Relaxed crystal structures

SiBrCl2 (C2/m), relaxed in r2SCAN+D4:
{"group": "C2/m", "cell": {"a": 6.493, "b": 10.92, "c": 7.438, "beta": 109.83}, "sites": [["Si", "4i", 0.0517, 0, 0.1661], ["Br", "4i", 0.2451, 0, 0.7546], ["Cl", "8j", 0.2334, 0.1525, 0.2707]]}

SiH3Br (Cmc21), relaxed in r2SCAN+D4:
{"group": "Cmc2_1", "cell": {"a": 7.053, "b": 5.725, "c": 8.7}, "sites": [["Br", "4a", 0, 0.3338, 0], ["Si", "4a", 0, 0.0679, 0.1899], ["H", "4a", 0, 0.8357, 0.1166], ["H", "8b", 0.1732, 0.1108, 0.2806]]}

SiH3Br (Cmc21), relaxed in PBE+D3:
{"group": "Cmc2_1", "cell": {"a": 7.064, "b": 5.667, "c": 8.515}, "sites": [["Br", "4a", 0, 0.3345, 0], ["Si", "4a", 0, 0.0631, 0.1955], ["H", "4a", 0, 0.8285, 0.1183], ["H", "8b", 0.1744, 0.1087, 0.2877]]}

SiH2Br2 (Cmc21), relaxed in r2SCAN+D4:
{"group": "Cmc2_1", "cell": {"a": 7.859, "b": 7.146, "c": 9.275}, "sites": [["Br", "4a", 0, 0.2512, 0], ["Si", "4a", 0, 0.0426, 0.1774], ["Br", "4a", 0, 0.7573, 0.0845], ["H", "8b", 0.1574, 0.0688, 0.261]]}

SiH3Br (P21/c), relaxed in r2SCAN+D4:
{"group": "P2_1/c", "cell": {"a": 4.343, "b": 8.043, "c": 10.185, "beta": 76.63}, "sites": [["Br", "4e", 0.3402, 0.2675, 0.0691], ["Si", "4e", 0.0589, 0.0782, 0.2096], ["H", "4e", 0.8165, 0.1709, 0.3075], ["H", "4e", 0.2852, -0.0074, 0.2742], ["H", "4e", 0.9174, -0.0357, 0.1265]]}

GeSiH6Br2 (Cm), relaxed in r2SCAN+D4:
{"group": "Cm", "cell": {"a": 5.735, "b": 7.144, "c": 8.6, "beta": 88.72}, "sites": [["Br", "2a", 0.3338, 0, 0], ["Si", "2a", 0.0614, 0, 0.1936], ["H", "2a", 0.8336, 0, 0.1175], ["H", "4b", 0.1031, 0.1717, 0.2838], ["Br", "2a", 0.658, 0, 0.4967], ["Ge", "2a", 0.9343, 0, 0.6943], ["H", "2a", 0.1686, 0, 0.6099], ["H", "4b", 0.8823, 0.1771, 0.7855]]}

SiCH6Br2 (Cm), relaxed in r2SCAN+D4:
{"group": "Cm", "cell": {"a": 5.544, "b": 6.74, "c": 8.31, "beta": 83.75}, "sites": [["Br", "2a", 0.336, 0, 0], ["Si", "2a", 0.0548, 0, 0.2167], ["H", "2a", 0.816, 0, 0.1543], ["H", "4b", 0.0983, 0.1813, 0.3086], ["Br", "2a", 0.6544, 0, 0.5616], ["C", "2a", 0.8973, 0, 0.7157], ["H", "2a", 0.0738, 0, 0.6454], ["H", "4b", 0.8683, 0.1334, 0.7881]]}

Si2H6BrCl (Cm), relaxed in r2SCAN+D4:
{"group": "Cm", "cell": {"a": 5.631, "b": 6.942, "c": 8.615, "beta": 89.73}, "sites": [["Br", "2a", 0.33, 0, 0], ["Si", "2a", 0.0659, 0, 0.196], ["H", "2a", 0.8278, 0, 0.1259], ["H", "4b", 0.112, 0.1758, 0.2871], ["Cl", "2a", 0.6806, 0, 0.5028], ["Si", "2a", 0.9295, 0, 0.6805], ["H", "2a", 0.1667, 0, 0.6072], ["H", "4b", 0.8864, 0.1759, 0.7723]]}

GeSiH6Br2 (Pc), relaxed in r2SCAN+D4:
{"group": "Pc", "cell": {"a": 4.388, "b": 8.107, "c": 10.066, "beta": 76.67}, "sites": [["Br", "2a", 0.3402, 0.0091, 0.0691], ["Si", "2a", 0.0588, 0.8208, 0.2114], ["H", "2a", 0.8223, 0.9149, 0.3102], ["H", "2a", 0.284, 0.7352, 0.2755], ["H", "2a", 0.9166, 0.7104, 0.1261], ["Br", "2a", 0.6602, 0.5204, 0.4288], ["Ge", "2a", 0.9489, 0.3208, 0.2831], ["H", "2a", 0.1893, 0.4185, 0.1815], ["H", "2a", 0.7081, 0.2348, 0.2214], ["H", "2a", 0.0886, 0.211, 0.3754]]}

SiCH6Br2 (P-1), relaxed in r2SCAN+D4:
{"group": "P-1", "cell": {"a": 4.385, "b": 7.941, "c": 9.095, "alpha": 88.05, "beta": 74.75, "gamma": 92.75}, "sites": [["Br", "2i", 0.4055, 0.2625, 0.0737], ["Si", "2i", 0.0954, 0.0575, 0.2271], ["H", "2i", 0.8463, 0.1421, 0.3362], ["H", "2i", 0.3061, 0.9693, 0.302], ["H", "2i", 0.9638, 0.9487, 0.1281], ["Br", "2i", 0.6928, 0.7251, 0.4394], ["C", "2i", 0.9515, 0.5803, 0.2925], ["H", "2i", 0.1962, 0.6117, 0.2902], ["H", "2i", 0.9042, 0.608, 0.1833], ["H", "2i", -0.1217, 0.4514, 0.3342]]}

Si2H6BrCl (P-1), relaxed in r2SCAN+D4:
{"group": "P-1", "cell": {"a": 4.359, "b": 8.107, "c": 9.977, "alpha": 86.95, "beta": 73.85, "gamma": 88.61}, "sites": [["Br", "2i", 0.3347, 0.2503, 0.0744], ["Si", "2i", 0.039, 0.0552, 0.218], ["H", "2i", 0.7833, 0.1416, 0.32], ["H", "2i", 0.2566, 0.9634, 0.2854], ["H", "2i", 0.9113, 0.9502, 0.1304], ["Cl", "2i", 0.637, 0.7289, 0.419], ["Si", "2i", 0.9103, 0.555, 0.2896], ["H", "2i", 0.1588, 0.6475, 0.1835], ["H", "2i", 0.6916, 0.4704, 0.2273], ["H", "2i", 0.0492, 0.4412, 0.3776]]}

SiCH5Br (Cmc21), relaxed in r2SCAN+D4:
{"group": "Cmc2_1", "cell": {"a": 7.705, "b": 6.837, "c": 9.357}, "sites": [["Br", "4a", 0, 0.2675, 0], ["Si", "4a", 0, 0.041, 0.1756], ["C", "4a", 0, 0.7959, 0.0926], ["H", "8b", 0.1577, 0.0831, 0.2605], ["H", "4a", 0, 0.6829, 0.1748], ["H", "8b", 0.1151, 0.776, 0.0264]]}

GeSiH6Br2 (P-1), relaxed in r2SCAN+D4:
{"group": "P-1", "cell": {"a": 4.376, "b": 8.115, "c": 10.066, "alpha": 87.2, "beta": 77.69, "gamma": 91.84}, "sites": [["Br", "2i", 0.3104, 0.2789, 0.0732], ["Si", "2i", 0.0325, 0.0785, 0.2161], ["H", "2i", 0.8027, 0.1634, 0.3156], ["H", "2i", 0.2621, 0.9912, 0.2781], ["H", "2i", 0.883, 0.9724, 0.1312], ["Br", "2i", 0.6503, 0.7621, 0.4315], ["Ge", "2i", 0.9331, 0.5744, 0.2875], ["H", "2i", 0.1711, 0.6814, 0.1853], ["H", "2i", 0.688, 0.4885, 0.2262], ["H", "2i", 0.0766, 0.4618, 0.3795]]}
